Relaxed crystal structures

CoIn (P6/mmm), relaxed in revTPSS:
{"group": "P6/mmm", "cell": {"a": 5.135, "c": 4.432}, "sites": [["Co", "3f", 0.5, 0, 0], ["In", "1a", 0, 0, 0], ["In", "2d", "1/3", "2/3", 0.5]]}

NbIn (P4/mmm), relaxed in r2SCAN:
{"group": "P4/mmm", "cell": {"a": 2.943, "c": 4.491}, "sites": [["Nb", "1a", 0, 0, 0], ["In", "1d", 0.5, 0.5, 0.5]]}
